Relaxed point defects in Bi24V2O41 (P222)

Each is one defect in a periodic cell, named by the atoms that it adds and removes. Nearby atoms may have rearranged, and its site needn't be the most stable one. Unless it was free, the lattice is the bulk crystal's, which may come from another functional.

Mn in place of one V atom (Bi24MnO41V, charge -2, atomic moments summing to 3.8 μB), relaxed in r2SCAN:
67
Lattice="0 -10.2655 0 -10.2714 0 0 0 0 -10.322" pbc="T T T"
O -7.541 -6.456 -10.26
Bi -3.449 -8.551 -10.156
O -2.732 -3.81 -10.247
Bi -6.818 -1.709 -10.15
O -9.283 -9.273 -9.315
O -0.984 -0.989 -9.313
O -5.069 -7.695 -8.952
O -5.21 -2.575 -8.943
Bi -0.244 -7.014 -8.483
Bi -6.966 -5.283 -8.54
Bi -3.308 -4.989 -8.528
Bi -10.028 -3.253 -8.486
O -2.076 -8.235 -8.276
O -8.2 -2.029 -8.277
O -1.353 -5.237 -7.821
O -8.917 -5.027 -7.824
O -6.515 -10.182 -7.627
O -3.774 -0.078 -7.608
O -7.166 -7.143 -7.23
O -3.117 -3.128 -7.214
Bi -1.814 -10.009 -6.974
Bi -5.347 -8.393 -6.961
Bi -8.472 -0.256 -6.982
Bi -4.939 -1.895 -6.946
O -10.201 -7.702 -6.55
O -0.071 -2.561 -6.555
O -3.961 -6.36 -5.976
O -6.289 -3.891 -5.978
Bi -8.344 -6.908 -5.365
Bi -1.919 -3.356 -5.357
O -2.514 -8.909 -5.221
Mn -5.127 -5.132 -5.157
O -7.757 -1.351 -5.234
O -7.751 -8.912 -5.104
O -2.514 -1.352 -5.096
Bi -1.926 -6.902 -4.96
Bi -8.333 -3.358 -4.967
O -6.298 -6.365 -4.348
O -3.966 -3.902 -4.33
O -0.062 -7.697 -3.774
O -10.207 -2.57 -3.78
Bi -8.458 -10.009 -3.352
Bi -4.931 -8.376 -3.376
Bi -5.327 -1.883 -3.366
Bi -1.807 -0.255 -3.345
O -3.109 -7.138 -3.102
O -7.157 -3.12 -3.106
O -3.763 -10.179 -2.71
O -6.502 -0.085 -2.712
O -8.914 -5.23 -2.507
O -1.351 -5.032 -2.495
O -8.189 -8.235 -2.054
O -2.076 -2.03 -2.046
Bi -10.018 -7.009 -1.843
Bi -3.307 -5.279 -1.787
Bi -6.962 -4.979 -1.791
Bi -0.241 -3.252 -1.845
O -5.201 -7.691 -1.379
O -5.063 -2.575 -1.372
O -0.986 -9.27 -1.014
O -9.29 -0.988 -1.025
Bi -6.818 -8.55 -0.175
Bi -3.447 -1.718 -0.164
O -2.732 -6.46 -0.068
O -7.543 -3.803 -0.074
V 0.001 -10.264 -0.005
O -5.134 -0.005 -0.004

Mn in place of one V atom (Bi24MnO41V, charge +1, atomic moments summing to 1 μB), loosely relaxed in r2SCAN:
67
Lattice="0 -10.2655 0 -10.2714 0 0 0 0 -10.322" pbc="T T T"
O -5.136 -10.264 -10.318
O -7.589 -6.469 -10.308
O -2.681 -3.795 -10.306
Bi -3.449 -8.543 -10.109
Bi -6.824 -1.721 -10.108
O -9.28 -9.338 -9.358
O -0.987 -0.921 -9.352
O -5.117 -7.708 -8.976
O -5.158 -2.555 -8.974
Bi -6.96 -5.351 -8.562
Bi -3.311 -4.913 -8.562
Bi -0.327 -6.96 -8.495
Bi -9.943 -3.303 -8.496
O -2.127 -8.189 -8.202
O -8.147 -2.073 -8.203
O -1.36 -5.186 -7.801
O -8.912 -5.079 -7.803
O -6.497 -10.216 -7.631
O -3.774 -0.05 -7.636
O -7.215 -7.211 -7.271
O -3.054 -3.052 -7.274
Bi -1.818 -9.971 -6.964
Bi -5.391 -8.438 -7.001
Bi -4.879 -1.828 -6.999
Bi -8.454 -0.294 -6.963
O -10.225 -7.65 -6.534
O -0.043 -2.614 -6.533
O -4.133 -6.144 -6.142
O -6.136 -4.126 -6.144
Bi -8.446 -6.94 -5.469
Bi -1.824 -3.325 -5.471
O -2.529 -8.899 -5.205
V -5.135 -5.133 -5.157
O -7.747 -1.366 -5.204
O -7.743 -8.896 -5.118
O -2.529 -1.369 -5.12
Bi -1.825 -6.942 -4.856
Bi -8.45 -3.321 -4.853
O -6.138 -6.141 -4.171
O -4.135 -4.119 -4.174
O -0.042 -7.647 -3.792
O -10.236 -2.617 -3.793
Bi -8.455 -9.965 -3.36
Bi -1.82 -0.299 -3.363
Bi -4.878 -8.438 -3.326
Bi -5.396 -1.825 -3.322
O -3.053 -7.216 -3.055
O -7.226 -3.043 -3.049
O -3.775 -10.216 -2.693
O -6.499 -0.047 -2.688
O -8.914 -5.178 -2.522
O -1.362 -5.085 -2.524
O -8.145 -8.185 -2.119
O -2.128 -2.076 -2.117
Bi -9.948 -6.957 -1.831
Bi -3.312 -5.364 -1.757
Bi -6.964 -4.899 -1.755
Bi -0.327 -3.308 -1.831
O -5.147 -7.71 -1.349
O -5.123 -2.553 -1.346
O -0.964 -9.316 -0.977
O -9.306 -0.949 -0.978
Bi -6.821 -8.532 -0.214
Bi -3.45 -1.732 -0.21
O -2.667 -6.481 -0.017
O -7.608 -3.783 -0.013
Mn -10.27 0.001 -0.005

Mn in place of one V atom (Bi24MnO41V, charge -4, atomic moments summing to 4 μB), relaxed in r2SCAN:
67
Lattice="0 -10.2655 0 -10.2714 0 0 0 0 -10.322" pbc="T T T"
O -5.143 -0.003 -10.318
Bi -3.454 -8.562 -10.195
O -7.56 -6.443 -10.245
O -2.706 -3.81 -10.224
Bi -6.806 -1.69 -10.213
O -9.293 -9.272 -9.309
O -0.985 -0.989 -9.307
O -5.043 -7.688 -8.966
O -5.234 -2.59 -8.984
Bi -0.217 -7.006 -8.483
Bi -6.939 -5.205 -8.488
Bi -3.342 -5.066 -8.47
Bi -10.058 -3.244 -8.484
O -2.004 -8.283 -8.304
O -8.257 -1.981 -8.305
O -1.36 -5.261 -7.802
O -8.912 -4.988 -7.806
O -6.555 -10.112 -7.676
O -3.772 -0.1 -7.645
O -7.066 -7.048 -7.128
O -3.237 -3.212 -7.098
Bi -1.831 -10.058 -6.984
Bi -8.485 -0.211 -7
Bi -5.26 -8.377 -6.938
Bi -5.071 -1.933 -6.934
O -10.131 -7.656 -6.542
O -0.146 -2.578 -6.548
O -3.902 -6.354 -6.302
O -6.305 -3.901 -6.293
O -2.536 -8.905 -5.26
Bi -8.291 -6.905 -5.288
Bi -1.994 -3.364 -5.283
O -7.734 -1.358 -5.292
Mn -5.117 -5.139 -5.163
O -7.744 -8.92 -5.063
Bi -1.959 -6.893 -5.041
Bi -8.323 -3.361 -5.036
O -2.546 -1.349 -5.044
O -6.279 -6.439 -4.094
O -3.938 -3.875 -4.056
O -0.106 -7.653 -3.782
O -10.112 -2.613 -3.772
Bi -5.016 -8.344 -3.4
Bi -5.24 -1.907 -3.413
Bi -8.46 -10.052 -3.324
Bi -1.806 -0.219 -3.315
O -3.205 -7.057 -3.224
O -7.057 -3.206 -3.238
O -6.53 -0.139 -2.661
O -3.73 -10.164 -2.625
O -8.895 -5.257 -2.513
O -1.346 -5.018 -2.485
O -8.247 -8.28 -2.025
O -1.997 -2.007 -2.026
Bi -10.043 -7.002 -1.842
Bi -3.316 -5.229 -1.781
Bi -6.937 -5.014 -1.78
Bi -0.194 -3.266 -1.83
O -5.205 -7.676 -1.354
O -5.063 -2.583 -1.365
O -0.987 -9.268 -1.029
O -9.304 -0.984 -1.032
Bi -6.806 -8.529 -0.127
O -2.678 -6.486 -0.086
O -7.609 -3.77 -0.115
Bi -3.457 -1.736 -0.145
V -0.008 -10.26 -0.006

Mn in place of one V atom (Bi24MnO41V, charge -3, atomic moments summing to 4.7 μB), loosely relaxed in r2SCAN:
67
Lattice="0 -10.2655 0 -10.2714 0 0 0 0 -10.322" pbc="T T T"
V -0.004 -10.262 -10.321
O -5.143 -0.01 -10.319
Bi -3.44 -8.544 -10.176
O -7.553 -6.475 -10.236
O -2.717 -3.789 -10.223
Bi -6.821 -1.716 -10.198
O -9.288 -9.269 -9.313
O -0.985 -0.984 -9.299
O -5.062 -7.702 -8.961
O -5.22 -2.569 -8.961
Bi -0.229 -6.998 -8.476
Bi -6.944 -5.251 -8.518
Bi -3.329 -5.017 -8.496
Bi -10.034 -3.256 -8.481
O -2.047 -8.264 -8.305
O -8.219 -1.991 -8.312
O -1.355 -5.237 -7.826
O -8.912 -5.019 -7.837
O -6.517 -10.162 -7.629
O -3.769 -0.087 -7.624
O -7.079 -7.078 -7.135
O -3.198 -3.185 -7.123
Bi -1.824 -10.029 -6.982
Bi -5.255 -8.365 -6.958
Bi -5.036 -1.913 -6.958
Bi -8.464 -0.234 -6.993
O -10.212 -7.675 -6.539
O -0.048 -2.584 -6.54
O -3.911 -6.389 -6.26
O -6.334 -3.869 -6.246
Bi -8.302 -6.909 -5.281
Bi -1.965 -3.352 -5.275
O -7.747 -1.356 -5.261
O -2.531 -8.906 -5.245
Mn -5.128 -5.134 -5.158
O -7.754 -8.925 -5.071
O -2.513 -1.339 -5.068
Bi -1.967 -6.894 -5.046
Bi -8.304 -3.37 -5.048
O -6.339 -6.42 -4.086
O -3.92 -3.843 -4.071
O -0.078 -7.678 -3.781
O -10.187 -2.594 -3.783
Bi -5.021 -8.353 -3.371
Bi -5.24 -1.915 -3.371
Bi -8.462 -10.053 -3.335
Bi -1.803 -0.213 -3.328
O -3.208 -7.059 -3.2
O -7.061 -3.198 -3.201
O -3.75 -10.172 -2.679
O -6.516 -0.102 -2.68
O -8.907 -5.248 -2.514
O -1.359 -5.022 -2.497
O -8.229 -8.275 -2.03
O -2.03 -1.996 -2.024
Bi -10.036 -7.003 -1.849
Bi -3.33 -5.237 -1.807
Bi -6.94 -5.027 -1.813
Bi -0.219 -3.264 -1.846
O -5.223 -7.698 -1.371
O -5.041 -2.571 -1.371
O -0.993 -9.274 -1.01
O -9.3 -0.988 -1.018
Bi -3.426 -1.719 -0.153
Bi -6.834 -8.552 -0.149
O -2.729 -6.473 -0.093
O -7.547 -3.798 -0.101

Mn in place of one V atom (Bi48MnO82V3, atomic moments summing to 1.9 μB), relaxed in r2SCAN:
134
Lattice="10.2714 10.2655 0 10.2714 -10.2655 0 0 10.2655 -10.322" pbc="T T T"
O 12.952 3.794 -10.296
O 7.591 6.473 -10.294
O 12.953 14.058 -10.294
O 7.591 16.738 -10.294
Bi 3.449 8.564 -10.137
Bi 13.725 8.561 -10.136
Bi 6.818 11.969 -10.139
Bi 17.092 11.967 -10.138
O 11.236 0.978 -9.327
O 9.288 9.276 -9.299
O 19.578 9.297 -9.32
O 11.256 11.256 -9.302
O 5.103 7.702 -8.967
O 15.377 7.703 -8.966
O 5.165 12.829 -8.969
O 15.439 12.828 -8.969
Bi 13.576 4.94 -8.572
Bi 6.967 5.326 -8.571
Bi 17.241 5.325 -8.571
Bi 13.578 15.204 -8.571
Bi 9.976 3.275 -8.505
Bi 10.563 6.985 -8.5
Bi 9.981 13.544 -8.499
Bi 10.569 17.255 -8.504
O 8.171 2.059 -8.219
O 2.102 8.206 -8.218
O 12.364 8.213 -8.22
O 8.178 12.318 -8.22
O 8.914 5.059 -7.81
O 11.629 5.203 -7.81
O 8.916 15.328 -7.81
O 11.631 15.472 -7.811
O 6.505 10.194 -7.64
O 16.776 10.196 -7.64
O 3.764 10.335 -7.641
O 14.039 10.333 -7.635
O 13.342 3.075 -7.246
O 7.199 7.187 -7.243
O 17.475 7.191 -7.247
O 13.345 13.343 -7.242
Bi 12.075 -0.277 -6.989
Bi 8.466 0.276 -6.988
Bi 15.156 1.834 -7.004
Bi 5.388 8.429 -7.003
Bi 15.66 8.431 -7.002
Bi 12.078 9.991 -6.978
Bi 8.464 10.538 -6.981
Bi 15.158 12.1 -7.003
O 10.21 -2.608 -6.534
O 10.337 2.609 -6.534
O 10.208 7.653 -6.53
O 10.339 12.878 -6.529
O 6.137 4.12 -6.144
O 16.407 4.12 -6.144
O 4.136 6.143 -6.143
O 14.406 6.144 -6.143
Bi 12.102 3.321 -5.447
Bi 8.441 6.944 -5.443
Bi 18.715 6.945 -5.447
Bi 12.106 13.586 -5.442
O 12.796 -1.37 -5.228
O 7.745 1.37 -5.227
V 5.136 5.132 -5.161
V 15.407 5.132 -5.161
O 12.796 8.894 -5.222
O 7.745 11.635 -5.223
O 7.748 -1.368 -5.101
O 12.797 1.367 -5.1
O 7.747 8.896 -5.097
O 12.799 11.633 -5.094
Bi 12.104 -3.325 -4.877
Bi 8.438 3.323 -4.877
Bi 18.713 3.322 -4.875
Bi 12.1 6.943 -4.874
O 4.135 4.122 -4.177
O 14.405 4.122 -4.178
O 6.138 6.144 -4.18
O 16.408 6.146 -4.181
O 10.336 -2.614 -3.793
O 10.204 2.614 -3.792
O 10.334 7.655 -3.79
O 10.206 12.877 -3.788
Bi 15.159 -1.836 -3.319
Bi 8.464 -0.273 -3.34
Bi 12.079 0.272 -3.34
Bi 5.385 1.836 -3.32
Bi 15.659 1.836 -3.321
Bi 15.154 8.43 -3.317
Bi 8.467 9.991 -3.334
Bi 12.075 10.539 -3.331
O 13.344 -3.077 -3.079
O 7.196 3.079 -3.081
O 17.471 3.078 -3.078
O 13.341 7.19 -3.076
O 3.764 -0.073 -2.677
O 14.038 -0.071 -2.682
O 6.506 0.072 -2.684
O 16.776 0.071 -2.686
O 11.628 -5.205 -2.51
O 8.914 -5.064 -2.512
O 11.627 5.064 -2.511
O 8.913 5.206 -2.511
O 8.177 -2.053 -2.103
O 2.101 2.059 -2.105
O 12.366 2.054 -2.103
O 8.169 8.208 -2.105
Bi 10.567 -6.991 -1.818
Bi 9.979 -3.28 -1.822
Bi 10.562 3.281 -1.822
Bi 6.966 4.939 -1.75
Bi 17.239 4.94 -1.75
Bi 9.974 6.991 -1.819
Bi 13.576 -4.938 -1.75
Bi 13.573 5.326 -1.749
O 5.167 -2.565 -1.353
O 15.441 -2.564 -1.354
O 5.104 2.564 -1.354
O 15.378 2.565 -1.355
O 11.254 -0.991 -1.023
O 9.29 0.991 -1.021
O 19.575 0.971 -1.014
O 11.238 9.298 -1.015
Bi 6.819 -1.704 -0.183
Bi 17.093 -1.702 -0.183
Bi 3.449 1.703 -0.185
Bi 13.726 1.705 -0.185
O 7.589 -6.473 -0.028
O 12.953 -3.791 -0.027
O 5.133 -0.002 -0.001
V 10.272 -0.001 0
O 15.41 -0.001 -0.001
O 7.589 3.792 -0.028
O 12.951 6.473 -0.026
Mn 10.27 10.268 -0.006

Mn in place of one V atom (Bi48MnO82V3, charge -1, atomic moments summing to 2.8 μB), loosely relaxed in r2SCAN:
134
Lattice="10.2714 10.2655 0 10.2714 -10.2655 0 0 10.2655 -10.322" pbc="T T T"
O 12.942 3.785 -10.271
O 7.583 6.469 -10.299
Mn 0.007 10.269 -10.32
O 12.957 14.061 -10.298
O 7.597 16.746 -10.273
Bi 3.426 8.569 -10.158
Bi 17.111 11.963 -10.161
Bi 13.73 8.557 -10.132
Bi 6.809 11.974 -10.131
O 9.283 9.275 -9.299
O 11.252 11.257 -9.303
O 11.228 0.95 -9.14
O 19.628 9.301 -9.135
O 5.082 7.71 -8.978
O 15.38 7.702 -8.958
O 5.155 12.827 -8.958
O 15.458 12.821 -8.979
Bi 13.587 4.944 -8.566
Bi 6.991 5.31 -8.573
Bi 17.226 5.321 -8.566
Bi 13.55 15.221 -8.572
Bi 10.026 3.228 -8.504
Bi 10.567 6.979 -8.5
Bi 9.974 13.553 -8.498
Bi 10.518 17.309 -8.508
O 8.204 2.033 -8.247
O 2.072 8.227 -8.24
O 12.367 8.218 -8.22
O 8.171 12.317 -8.216
O 8.938 5.043 -7.836
O 11.647 5.212 -7.797
O 8.894 15.32 -7.795
O 11.604 15.484 -7.833
O 16.797 10.18 -7.663
O 3.746 10.346 -7.654
O 6.493 10.196 -7.639
O 14.044 10.337 -7.642
O 13.344 3.091 -7.228
O 7.189 7.18 -7.25
O 17.47 7.176 -7.231
O 13.354 13.351 -7.247
Bi 12.034 -0.235 -7.04
Bi 8.504 0.235 -7.033
Bi 15.142 1.825 -6.997
Bi 5.377 8.427 -7.011
Bi 15.673 8.438 -7
Bi 12.087 9.998 -6.965
Bi 8.451 10.534 -6.964
Bi 15.162 12.103 -7.012
O 10.199 -2.615 -6.516
O 10.346 2.616 -6.516
O 10.21 7.653 -6.532
O 10.335 12.88 -6.532
O 6.134 4.119 -6.143
O 16.404 4.122 -6.145
O 4.136 6.143 -6.143
O 14.408 6.144 -6.143
Bi 12.103 3.331 -5.424
Bi 18.713 6.934 -5.426
Bi 8.432 6.969 -5.436
Bi 12.109 13.565 -5.435
O 12.799 -1.358 -5.223
O 7.741 1.358 -5.227
V 5.135 5.132 -5.16
V 15.405 5.132 -5.16
O 12.813 8.878 -5.229
O 7.725 11.655 -5.228
O 7.73 -1.385 -5.095
O 12.814 1.386 -5.092
O 7.741 8.911 -5.097
O 12.8 11.622 -5.096
Bi 12.109 -3.3 -4.885
Bi 8.43 3.301 -4.885
Bi 18.708 3.336 -4.898
Bi 12.101 6.934 -4.895
O 4.135 4.121 -4.176
O 14.405 4.121 -4.177
O 6.135 6.145 -4.179
O 16.403 6.143 -4.177
O 10.332 -2.615 -3.79
O 10.204 2.615 -3.788
O 10.343 7.65 -3.803
O 10.193 12.883 -3.806
Bi 8.453 -0.268 -3.354
Bi 12.088 0.265 -3.356
Bi 15.165 -1.838 -3.308
Bi 5.374 1.839 -3.31
Bi 15.67 1.828 -3.323
Bi 15.143 8.438 -3.322
Bi 8.506 10.036 -3.281
Bi 12.037 10.498 -3.281
O 13.354 -3.086 -3.073
O 7.186 3.086 -3.074
O 17.464 3.094 -3.095
O 13.342 7.177 -3.09
O 3.748 -0.082 -2.664
O 14.044 -0.073 -2.677
O 6.494 0.071 -2.685
O 16.797 0.086 -2.663
O 11.6 -5.22 -2.485
O 8.891 -5.055 -2.526
O 11.642 5.055 -2.522
O 8.933 5.222 -2.485
O 8.17 -2.051 -2.105
O 2.068 2.038 -2.081
O 12.366 2.048 -2.103
O 8.201 8.233 -2.077
Bi 10.513 -7.041 -1.816
Bi 9.972 -3.289 -1.822
Bi 10.566 3.284 -1.821
Bi 17.222 4.945 -1.756
Bi 13.583 5.322 -1.754
Bi 10.02 7.034 -1.816
Bi 13.548 -4.957 -1.749
Bi 6.985 4.955 -1.748
O 5.159 -2.563 -1.362
O 15.381 2.564 -1.363
O 15.463 -2.556 -1.343
O 5.082 2.557 -1.342
O 19.603 0.951 -1.187
O 11.228 9.324 -1.175
O 11.25 -0.992 -1.021
O 9.284 0.991 -1.019
Bi 6.81 -1.709 -0.188
Bi 17.112 -1.697 -0.161
Bi 3.425 1.698 -0.162
Bi 13.729 1.71 -0.189
O 7.593 -6.481 -0.05
O 12.958 -3.796 -0.023
O 5.124 -0.002 0.001
V 10.267 -0.001 0.001
O 15.417 -0.003 -0.001
O 7.58 3.796 -0.023
O 12.941 6.482 -0.048
